Relaxed structures: amorphous C57Si28H8N7 at 2.716 g/cm³

A learned potential made each cell by melting and quenching, and DFT then relaxed it at 0 K.

A cell of the glass, at a fixed density (C61H9N7Si30), relaxed in r2SCAN+rVV10:
107
Lattice="10.0943 0 0 0 10.0943 0 0 0 10.0943" pbc="T T T"
C 0.739 3.778 0.115
Si 8.932 3.306 0.166
Si 0.597 5.713 0.341
Si 2.196 9.911 0.55
C 4.763 3.397 0.766
C 1.976 3.317 0.932
C 2.824 7.304 0.916
Si 8.191 7.812 0.904
Si 5.244 9.141 0.864
C 3.423 8.614 0.981
C 8.903 6.09 1.053
Si 7.71 0.765 1.171
C 8.927 9.438 1.225
N 5.977 0.585 1.385
C 1.636 6.756 1.434
H 5.734 5.833 1.528
C 6.436 7.926 1.673
N 1.347 0.619 1.853
Si 5.505 2.145 1.962
C 8.159 3.791 2.007
Si 3.463 4.19 2.07
C 5.666 6.75 2.105
C 8.379 5.259 2.243
Si 1.657 2.229 2.413
Si 9.928 0.046 2.571
C 8.684 1.459 2.629
C 9.12 2.85 2.648
C 6.865 3.252 2.594
H 6.659 8.526 2.572
H 3.083 9.34 3.032
C 4.782 6.746 3.116
Si 0.912 6.794 3.127
C 0.241 3.116 3.197
C 3.146 2.781 3.435
C 3.876 5.589 3.375
H 8.104 1.254 3.544
C 7.907 5.761 3.465
C 4.483 1.945 3.616
C 3.981 9.341 3.629
C 9.497 7.717 3.717
C 6.528 3.642 3.855
C 8.276 7.121 3.864
C 4.538 0.427 4.028
C 9.927 9.082 4.042
Si 0.802 4.603 4.103
C 4.414 7.923 4.101
Si 2.809 6.966 4.28
H 7.483 7.75 4.263
C 7.002 4.937 4.382
C 5.572 2.667 4.617
C 2.376 3.566 4.629
C 5.636 0.267 4.918
Si 3.705 4.768 5.073
H 2.605 1.024 5.181
C 6.35 1.429 5.169
C 5.3 7.879 5.408
H 8.56 3.171 5.458
C 5.988 9.171 5.537
C 6.45 5.387 5.603
C 7.571 1.308 5.828
C 1.783 2.886 5.769
C 4.882 3.42 5.77
Si 9.927 9.521 5.791
C 6.383 6.854 5.876
C 0.283 4.858 5.962
C 2.908 6.313 6.025
C 2.189 1.507 6.069
H 9.29 4.957 6.063
C 8.13 0.018 6.187
C 7.203 9.047 6.207
C 8.218 2.562 6.305
C 5.933 4.233 6.58
C 1.02 0.694 6.714
C 0.834 3.566 6.656
C 7.318 7.625 6.676
Si 1.197 6.343 6.777
Si 4.005 7.529 6.908
C 0.329 8.003 6.9
Si 3.872 2.302 6.973
C 7.189 3.397 7.168
Si 9.771 1.934 7.312
H 7.803 4.197 7.612
N 3.268 9.031 7.564
Si 8.881 7.203 7.763
Si 1.509 9.27 7.764
N 5.116 1.435 7.884
Si 4.708 4.586 8.14
C 3.223 3.443 8.284
Si 1.499 4.049 8.418
C 4.518 6.428 8.382
Si 4.293 0.069 8.548
Si 6.668 8.099 8.599
Si 6.472 2.453 8.652
C 1.435 5.935 8.665
C 9.169 1.262 8.883
C 5.886 6.448 8.996
C 8.351 8.269 9.156
N 5.517 9.181 9.202
Si 8.284 5.359 9.438
Si 3.016 6.519 9.39
N 1.093 9.301 9.437
C 6.451 5.307 9.519
C 5.657 3.968 9.621
Si 9.503 9.698 9.578
N 3.273 0.869 9.75
C 7.953 1.792 9.669
Si 3.33 2.609 9.943

A cell of the glass, at a fixed density (C61H9N7Si30), relaxed in r2SCAN+rVV10:
107
Lattice="10.0943 0 0 0 10.0943 0 0 0 10.0943" pbc="T T T"
C 4.289 3.489 0.028
H 6.17 9.802 0.086
Si 8.234 3.964 0.416
Si 1.017 3.287 0.485
C 2.595 5.086 0.458
H 6.161 5.281 0.522
C 1.391 7.171 0.536
Si 5.793 2.623 0.73
C 8.361 9.352 0.674
C 8.165 0.672 0.779
C 5.497 9.913 0.925
C 2.171 1.924 0.988
H 0.66 7.844 0.973
C 1.657 5.985 1.149
C 3.532 4.206 1.152
C 8.093 7.1 1.154
H 5.56 7.775 1.229
C 5.076 1.054 1.288
C 6.767 5.029 1.394
Si 1.104 0.494 1.491
C 9.515 3.308 1.631
C 8.315 8.397 1.692
C 5.245 8.705 1.705
C 7.468 6.14 1.971
H 4.199 8.618 2.019
C 6.527 3.787 2.066
Si 3.51 1.206 2.246
Si 8.604 1.632 2.237
C 3.721 4.239 2.521
C 1.169 5.677 2.554
C 2.432 9.829 2.559
N 10.002 0.783 2.747
H 3.535 6.961 2.981
C 8.05 8.814 3.148
Si 0.296 4.05 3.21
C 7.185 3.773 3.349
Si 2.883 5.661 3.302
Si 6.172 9.054 3.348
C 7.76 6.145 3.359
C 7.21 1.491 3.689
Si 0.44 6.919 3.739
C 2.274 9.161 3.741
Si 3.493 2.911 3.77
C 7.948 4.884 3.792
C 6.13 0.717 3.998
Si 9.472 9.781 3.977
H 5.238 5.655 4.071
C 1.614 2.936 4.224
C 7.436 2.783 4.271
C 0.954 8.689 4.263
Si 8.231 7.476 4.497
C 9.041 4.48 4.658
C 5.347 8.273 4.815
C 5.037 5.738 5.144
Si 3.583 8.819 5.106
C 1.198 2.11 5.237
N 4.49 2.953 5.364
C 8.357 3.291 5.394
N 8.905 0.413 5.558
Si 5.208 1.278 5.559
Si 3.08 5.696 5.573
C 6.688 7.849 5.569
Si 0.025 5.691 5.699
C 5.471 7.027 5.705
Si 9.568 1.995 5.957
Si 5.726 4.341 6.038
C 3.782 0.253 6.158
C 9.332 7.387 6.192
C 2.709 7.461 6.221
Si 0.939 8.293 6.159
C 7.475 3.94 6.539
Si 2.166 1.103 6.575
Si 7.663 0.082 6.815
N 6.402 1.332 6.86
Si 3.475 3.67 6.863
C 7.107 8.381 6.896
C 5.041 7.182 7.197
C 0.141 4.896 7.317
C 1.148 9.759 7.322
C 8.279 7.368 7.396
C 3.565 7.549 7.525
Si 8.426 5.328 7.6
N 9.772 2.089 7.693
H 5.33 6.25 7.687
Si 4.277 9.424 7.743
C 2.408 2.532 7.826
Si 6.613 2.838 7.813
C 5.064 4.002 7.79
C 5.852 8.349 7.771
Si 0.715 3.412 8.167
Si 10.018 0.529 8.427
C 8.207 0.16 8.608
C 2.991 6.815 8.738
H 6.086 8.161 8.825
C 8.495 7.734 8.868
C 4.31 4.494 8.998
Si 1.983 9.346 8.969
N 3.505 0.169 9.056
C 3.299 5.471 9.242
C 8.326 5.375 9.421
C 8.334 9.014 9.373
Si 3.184 1.884 9.474
C 7.27 2.555 9.544
C 2.109 7.589 9.469
C 7.903 1.207 9.645
N 0.751 0.054 9.897
C 8.348 6.723 9.861

A cell of the glass, at a fixed density (C61H8N8Si30), relaxed in r2SCAN+rVV10:
107
Lattice="10.1203 0 0 0 10.1203 0 0 0 10.1203" pbc="T T T"
Si 6.019 6.398 0.019
C 2.337 5.051 0.139
C 9.467 8.009 0.085
C 4.014 0.262 0.219
C 0.06 4.092 0.233
C 2.055 8.608 0.287
C 4.168 6.425 0.501
C 9.339 9.469 0.526
C 6.833 9.168 0.579
C 1.655 9.93 0.723
C 3.496 5.136 0.801
C 2.71 0.696 0.907
C 0.283 0.137 0.995
C 8.019 9.815 0.986
Si 4.378 3.575 1.122
C 9.786 5.149 1.067
C 8.599 5.886 1.101
C 7.126 5.636 1.239
Si 6.704 3.765 1.375
C 9.077 7.27 1.428
Si 5.222 9.667 1.395
Si 3.126 7.623 1.576
C 2.507 1.699 1.943
C 0.103 1.136 2.01
H 8.35 7.85 1.991
C 7.908 0.652 2.05
N 4.517 8.4 2.307
C 3.358 2.698 2.355
Si 0.241 6.286 2.419
C 8.943 1.429 2.542
C 6.74 6.19 2.605
Si 6.291 1.123 2.713
C 1.273 1.518 2.703
H 0.798 9.127 2.847
C 1.872 7.151 2.895
C 7.635 3.618 3.068
Si 5.498 7.312 3.285
C 1.389 8.457 3.455
C 8.55 2.503 3.6
C 7.049 2.461 3.836
Si 7.789 5.335 3.811
N 9.568 5.636 3.868
C 1.262 1.484 4.101
Si 3.147 3.345 4.095
H 9.487 0.434 4.159
N 4.33 6.401 4.232
Si 5.39 9.913 4.342
Si 2.634 6.386 4.396
N 6.28 8.42 4.434
H 3.957 9.543 4.352
N 2.043 4.716 4.499
N 4.736 3.716 4.677
C 0.175 0.755 4.826
H 8.734 7.694 4.794
C 1.486 8.682 4.782
C 2.271 1.962 4.936
C 9.298 2.948 4.956
Si 0.321 4.633 4.984
Si 5.918 2.636 5.235
Si 4.983 5.279 5.33
C 0.629 9.622 5.435
N 5.34 1.069 5.492
H 8.478 3.445 5.502
C 6.894 5.763 5.512
Si 7.435 7.65 5.483
C 2.137 7.712 5.733
C 9.687 1.698 5.852
H 5.326 7.894 5.977
C 2.028 1.991 6.337
C 10.033 9.067 6.444
C 8.534 0.904 6.551
C 0.677 2.1 6.819
C 0.253 5.481 6.791
Si 3.338 8.834 6.808
C 8.77 9.667 6.779
Si 4.379 0.782 6.871
N 6.437 3.234 6.91
C 3.904 5.055 6.953
Si 0.667 7.425 6.955
C 4.978 7.991 7
Si 7.365 5.07 7.158
C 7.805 8.569 7.169
C 3.113 2.039 7.278
Si 7.228 1.696 7.591
Si 2.058 5.05 7.604
C 9.11 5.2 7.74
Si 4.668 6.442 7.845
C 0.515 2.759 8.003
Si 6.196 8.95 8.024
C 5.802 0.62 8.092
Si 5.107 3.978 8.067
C 2.961 2.66 8.512
C 6.131 5.479 8.501
C 1.69 3.307 8.706
Si 8.277 7.508 8.783
Si 9.235 3.604 8.858
C 7.956 2.288 9.189
C 2.211 6.121 9.196
Si 3.357 8.854 9.179
C 4.178 2.944 9.313
C 3.607 6.895 9.265
Si 0.963 7.528 9.384
H 8.661 1.507 9.549
Si 5.289 1.514 9.62
C 6.641 8.105 9.667
C 1.376 3.988 9.991
C 6.8 2.557 10.103

A cell of the glass, at a fixed density (C61H9N7Si30), relaxed in r2SCAN+rVV10:
107
Lattice="10.0943 0 0 0 10.0943 0 0 0 10.0943" pbc="T T T"
N 6.135 5.527 0.089
C 2.84 5.24 0.222
C 8.542 0.551 0.299
C 6.687 8.306 0.499
C 9.368 1.808 0.764
Si 2.168 0.875 0.873
C 8.588 6.617 1.001
C 9.537 7.771 0.963
Si 8.184 9.101 1.297
H 8.709 2.402 1.399
Si 2.552 8.123 1.432
Si 4.539 2.689 1.451
C 4.25 8.978 1.473
C 0.525 1.58 1.641
C 6.338 2.039 1.618
C 3.438 5.441 1.559
Si 6.427 4.984 1.715
H 0.139 7.764 1.798
N 3.414 1.477 1.937
C 1.503 9.537 1.898
H 0.648 3.744 1.994
C 8.098 5.864 2.036
Si 5.642 7.861 1.98
C 7.031 3.301 2.086
C 4.406 4.451 2.215
H 5.42 6.416 2.229
C 3.018 6.55 2.305
C 0.527 0.211 2.451
C 0.817 2.78 2.479
Si 3.912 0.109 2.914
Si 6.847 0.888 3.072
C 7.833 3.277 3.207
C 8.814 5.55 3.234
C 7.698 9.192 3.172
H 9.054 1.649 3.469
C 6.523 8.242 3.564
C 1.299 2.776 3.749
C 4.215 4.4 3.689
C 3.167 6.57 3.745
H 9.704 7.477 3.655
C 8.574 4.324 3.808
C 9.775 6.408 3.836
C 9.977 10.014 3.824
C 8.09 1.958 3.88
H 6.898 7.28 3.932
C 5.325 0.664 4.015
C 8.824 9.246 4.149
C 3.372 5.264 4.326
C 3.417 9.071 4.477
H 6.075 4.169 4.623
C 3.224 7.615 4.641
C 1.429 1.674 4.703
C 5.092 3.678 4.667
C 0.611 5.957 4.716
Si 5.364 9.11 4.771
C 0.533 0.589 4.891
Si 1.215 4.181 4.99
Si 5.354 1.966 5.277
C 8.264 2.013 5.427
Si 9.103 3.759 5.493
C 2.837 4.915 5.698
C 2.891 9.663 5.786
Si 8.723 8.229 5.915
C 0.99 6.562 5.953
Si 2.554 1.363 6.145
C 6.927 1.868 6.24
C 3.203 7.378 6.155
Si 9.413 0.851 6.377
Si 4.268 3.945 6.358
N 5.738 8.944 6.439
C 2.342 6.132 6.473
N 8.087 4.63 6.566
C 4.145 2.117 6.745
C 0.123 7.356 6.663
C 2.69 8.684 6.72
Si 7.564 6.287 6.759
N 5.849 6.128 7.005
Si 4.876 7.565 7.147
Si 7.015 3.448 7.247
C 8.432 9.549 7.226
Si 6.683 0.14 7.254
C 5.499 4.725 7.464
H 2.327 5.939 7.546
C 9.932 1.437 8.093
Si 1.618 1.707 8.183
N 8.099 6.727 8.343
Si 9.81 6.924 8.43
Si 4.276 1.576 8.593
Si 2.753 8.799 8.599
N 4.374 8.103 8.73
C 5.789 0.533 8.921
Si 9.404 9.869 8.873
C 7.389 3.087 9.036
C 1.84 3.416 8.988
C 0.606 4.125 8.989
C 2.72 0.548 9.181
Si 9.289 2.854 9.191
Si 5.782 4.205 9.216
C 0.703 5.524 9.152
C 2.984 3.971 9.631
C 4.282 3.142 9.724
C 0.195 8.163 9.717
C 1.824 6.125 9.752
Si 7.29 6.747 9.831
C 1.739 7.705 9.829
Si 5.227 9.109 9.871
Si 6.964 1.511 9.978
